Relaxed structures from a DFT study of Cl on O's site in amorphous In-Ga-Zn oxide (In:Ga:Zn = 1:1:4)

They can include metastable forms and reference structures, such as a clean host or a free molecule. Learned potentials proposed many of the starting structures, and made any amorphous part.

A periodic cell (Ga12In12O84Zn48), relaxed in r2SCAN:
156
Lattice="12.5209 0 0 0 12.5209 0 0 0 12.5209" pbc="T T T"
O 8.813 8.984 0.11
Zn 11.109 11.098 0.059
Ga 7.555 7.671 0.197
Zn 11.984 8.077 0.238
Zn 7.742 10.555 0.223
Zn 11.13 2.044 0.294
O 3.033 3.528 0.459
In 9.911 5.274 0.615
O 5.98 8.531 0.624
O 5.215 0.937 0.679
Ga 3.628 1.802 0.797
O 8.491 3.74 0.837
In 1.993 9.479 1.15
O 0.361 2.607 1.197
O 0.916 5.252 1.276
In 1.013 0.511 1.396
O 8.213 6.47 1.484
Zn 2.045 6.661 1.49
In 6.742 4.682 1.806
O 12.47 8.866 1.905
O 5.112 5.907 2.04
O 7.464 11.267 1.991
In 9.258 12.511 2.007
Zn 6.269 0.307 2.121
O 10.402 1.776 2.089
O 10.979 11.366 2.065
O 1.925 11.276 2.154
Ga 12.441 4.104 2.264
O 2.995 8.053 2.295
In 5.057 7.924 2.429
O 2.855 1.393 2.451
O 10.793 4.889 2.519
Zn 8.875 2.885 2.659
O 7.815 1.228 2.954
Ga 11.367 9.841 2.955
Zn 8.36 7.487 3.088
O 5.234 3.517 3.285
Zn 3.249 12.04 3.287
O 6.8 8.547 3.54
O 9.663 9.185 3.483
Zn 7.818 10.198 3.546
O 0.431 0.745 3.558
O 7.994 4.391 3.593
O 5.014 0.194 3.724
Zn 4.473 5.238 3.764
Zn 11.357 1.769 3.88
Zn 1.87 2.225 3.859
O 0.35 3.419 3.93
Ga 4.976 1.989 4.202
Zn 9.779 5.173 4.178
O 4.621 7.057 4.465
O 12.281 10.226 4.541
Ga 0.569 11.861 4.744
O 8.943 6.839 4.812
Zn 8.23 0.945 4.907
O 9.805 2.183 4.855
O 4.768 9.936 5.048
O 7.652 11.433 5.014
O 2.538 5.102 5.079
Zn 6.883 3.992 5.151
Zn 10.013 8.427 5.163
Zn 5.711 11.553 5.237
O 2.401 11.81 5.176
O 3.374 2.291 5.277
Zn 5.843 8.374 5.293
O 6.441 2.073 5.363
Zn 3.018 7.067 5.445
In 0.496 4.62 5.634
O 10.949 4.972 5.811
O 1.907 8.485 6.05
Zn 3.125 10.029 5.974
O 12.116 0.049 6.135
O 5.189 4.754 6.079
Ga 3.491 3.964 6.23
Zn 0.144 9.169 6.159
Zn 9.874 3.357 6.375
Zn 3.183 0.635 6.48
Zn 8.176 6.328 6.517
O 11.151 8.059 6.539
O 8.116 4.397 6.605
O 5.067 0.142 6.84
O 6.589 7.504 6.899
Zn 8.123 11.181 6.928
O 8.14 0.656 6.965
O 0.61 3.127 7.048
Ga 6.435 1.375 7.097
O 9.902 10.466 7.19
O 0.777 5.906 7.326
Ga 5.308 6.163 7.338
Zn 0.308 1.344 7.476
O 3.769 7.134 7.459
Ga 11.42 11.45 7.468
In 11.184 6.252 7.628
Zn 1.758 7.446 7.813
O 0.251 10.252 7.848
O 3.456 10.405 7.899
O 3.181 3.901 8.011
O 2.14 0.717 8.094
O 9.181 6.71 8.129
O 6.672 10.554 8.102
O 9.738 2.766 8.206
Zn 9.549 0.886 8.347
Zn 10.049 8.774 8.259
O 6.295 2.552 8.418
Zn 7.87 3.651 8.415
Zn 1.839 11.287 8.484
Zn 4.983 11.499 8.501
Zn 6.841 8.621 8.568
O 11.539 0.374 8.665
In 1.161 4.216 8.792
Zn 3.783 8.725 8.811
O 5.975 5.477 8.91
Zn 4.924 3.783 8.97
O 11.571 4.873 9.152
O 11.53 7.84 9.321
O 1.97 8.293 9.517
O 8.578 8.97 9.563
O 8.975 12.096 9.597
Zn 8.309 6.149 9.711
Zn 7.702 10.727 9.837
O 5.344 8.498 9.88
Zn 0.285 9.41 9.91
In 2.834 1.53 10.021
In 10.444 3.462 10.1
O 4.283 12.456 10.093
O 8.491 4.255 10.209
O 0.975 2.553 10.252
O 1.173 11.389 10.289
Zn 12.343 0.388 10.485
O 4.137 3.055 10.536
Zn 11.936 6.282 10.538
Zn 5.552 6.626 10.539
O 1.217 5.404 10.612
O 10.416 1.623 11.016
Zn 2.343 7.017 10.963
Zn 9.876 8.603 11.038
Ga 8.91 0.566 11.115
O 7.35 6.693 11.213
O 7.352 1.453 11.261
O 6.484 10.989 11.335
Zn 5.753 0.363 11.384
O 3.955 6.055 11.372
Zn 2.819 11.542 11.36
O 11.539 9.611 11.475
Zn 5.166 9.518 11.641
Zn 7.472 3.31 11.651
Ga 4.277 4.337 11.902
O 11.285 4.023 12.023
O 10.695 6.843 11.957
In 1.05 3.846 12.079
O 2.491 0.824 12.172
O 3.441 10.04 12.255
O 12.153 0.218 12.414
O 5.969 4.131 12.467
O 1.399 7.804 12.456
O 9.263 11.936 12.497
